Relaxed structures: C2/c Ta2O5(100) on Pbcn MgNb2O6(100)

1 cell of Ta2O5(100) on 1 of MgNb2O6(100), with [010] along [001]; the film is strained by +3.6% and +3.1% in the plane and −2.2% along its normal. The learned potential PET-MAD placed the film on the substrate, for up to three pairs of terminations. DFT then relaxed up to 6 Å on each side of the interface, with the rest of the substrate held and the rest of the film rigid, and the same atoms of each slab alone.

The interface (6 Mg, 12 Nb, 66 O and 12 Ta atoms), relaxed in r2SCAN+rVV10:
96
Lattice="5.0143 0 0 0 5.6844 0 0 0 51.84" pbc="T T F"
Mg 3.998 4.141 6.605
O 3.194 2.431 6.945
O 0.667 3.428 7.122
O 0.052 0.307 7.163
O 2.66 5.32 7.223
Nb 3.706 1.192 8.112
Nb 1.221 4.658 8.286
O 2.055 0.807 9.348
O 4.57 4.962 9.427
O 4.615 2.15 9.565
O 2.126 3.562 9.604
Nb 1.233 1.805 10.795
Nb 3.752 3.886 10.806
O 2.867 2.243 11.71
O 0.36 3.442 11.71
O 0.442 0.645 11.934
O 2.949 5.04 11.934
Mg 3.761 0.938 13.055
Mg 1.254 4.747 13.055
O 2.065 0.645 14.175
O 4.572 5.04 14.175
O 4.654 2.243 14.399
O 2.147 3.442 14.399
Nb 1.264 1.794 15.31
Nb 3.771 3.89 15.31
O 2.911 2.14 16.511
O 0.403 3.544 16.511
O 0.403 0.702 16.677
O 2.911 4.982 16.677
Nb 3.771 1.048 17.877
Nb 1.264 4.636 17.877
O 2.147 0.6 18.788
O 4.654 5.085 18.788
O 4.572 2.197 19.012
O 2.065 3.487 19.012
Mg 1.254 1.904 20.133
Mg 3.761 3.78 20.133
O 2.949 2.197 21.253
O 0.442 3.487 21.253
O 0.36 0.6 21.477
O 2.867 5.085 21.477
Nb 3.755 1.053 22.4
Nb 1.235 4.649 22.378
O 2.131 0.658 23.628
O 4.638 5.027 23.61
O 4.65 2.146 23.738
O 2.129 3.545 23.728
Nb 3.764 3.834 24.932
Nb 1.321 1.831 24.973
O 2.958 2.195 25.718
O 0.458 3.515 25.733
O 3.166 4.706 26.413
O 0.68 0.952 26.473
Mg 1.145 4.78 27.044
O 1.789 3.186 28.153
O 2.276 0.219 28.427
Ta 0.898 1.562 28.632
O 4.871 5.403 28.631
O 4.298 2.607 28.711
Ta 3.358 4.311 28.778
O 1.335 1.639 30.493
O 2.824 4.355 30.582
O 4.351 0.622 31.937
O 4.892 3.475 31.963
Ta 0.84 1.966 32.291
Ta 3.39 4.81 32.337
O 1.774 0.066 33.047
O 2.447 2.898 33.052
O 4.948 1.771 34.177
O 4.292 4.614 34.177
Ta 3.358 2.706 34.93
Ta 0.867 5.548 34.931
O 2.351 1.239 35.317
O 1.874 4.082 35.319
O 0.161 0.316 36.654
O 4.066 3.155 36.653
O 1.876 2.233 37.99
O 2.35 5.075 37.988
Ta 0.866 0.767 38.375
Ta 3.358 3.609 38.373
O 4.292 1.702 39.131
O 4.948 4.544 39.13
O 1.785 0.565 40.237
O 2.441 3.406 40.237
Ta 3.388 1.498 40.985
Ta 0.838 4.341 40.985
O 4.373 0.018 41.375
O 4.865 2.861 41.373
O 2.754 1.883 42.74
O 1.468 4.724 42.742
O 4.623 0.498 44.612
Ta 3.267 1.905 44.553
O 4.606 3.343 44.616
Ta 0.949 4.747 44.554
O 2.116 0.482 45.228
O 2.101 3.324 45.228

The strained slab of C2/c Ta2O5(100) alone (30 O and 12 Ta atoms), relaxed in r2SCAN+rVV10:
42
Lattice="5.0143 0 0 0 5.6844 0 0 0 30.24" pbc="T T F"
O 2.123 0.155 6.545
O 2.102 2.997 6.544
O 4.63 0.134 7.189
Ta 0.954 1.567 7.216
O 4.608 2.976 7.19
Ta 3.269 4.409 7.216
O 1.476 1.601 9.027
O 2.749 4.443 9.028
O 4.378 0.604 10.406
O 4.863 3.446 10.406
Ta 0.841 1.962 10.783
Ta 3.387 4.804 10.782
O 1.788 0.069 11.529
O 2.44 2.911 11.529
O 4.95 1.773 12.649
O 4.294 4.616 12.649
Ta 3.359 2.708 13.403
Ta 0.868 5.55 13.403
O 2.353 1.241 13.79
O 1.876 4.083 13.791
O 0.162 0.317 15.126
O 4.068 3.156 15.126
O 1.878 2.235 16.462
O 2.351 5.077 16.46
Ta 0.868 0.769 16.847
Ta 3.36 3.61 16.846
O 4.293 1.703 17.603
O 4.949 4.546 17.603
O 1.787 0.566 18.71
O 2.442 3.408 18.709
Ta 3.389 1.5 19.458
Ta 0.839 4.342 19.458
O 4.375 0.019 19.848
O 4.866 2.863 19.846
O 2.755 1.884 21.213
O 1.469 4.726 21.214
Ta 3.268 1.907 23.026
Ta 0.95 4.749 23.026
O 4.624 0.5 23.084
O 4.608 3.344 23.088
O 2.118 0.483 23.701
O 2.103 3.325 23.7
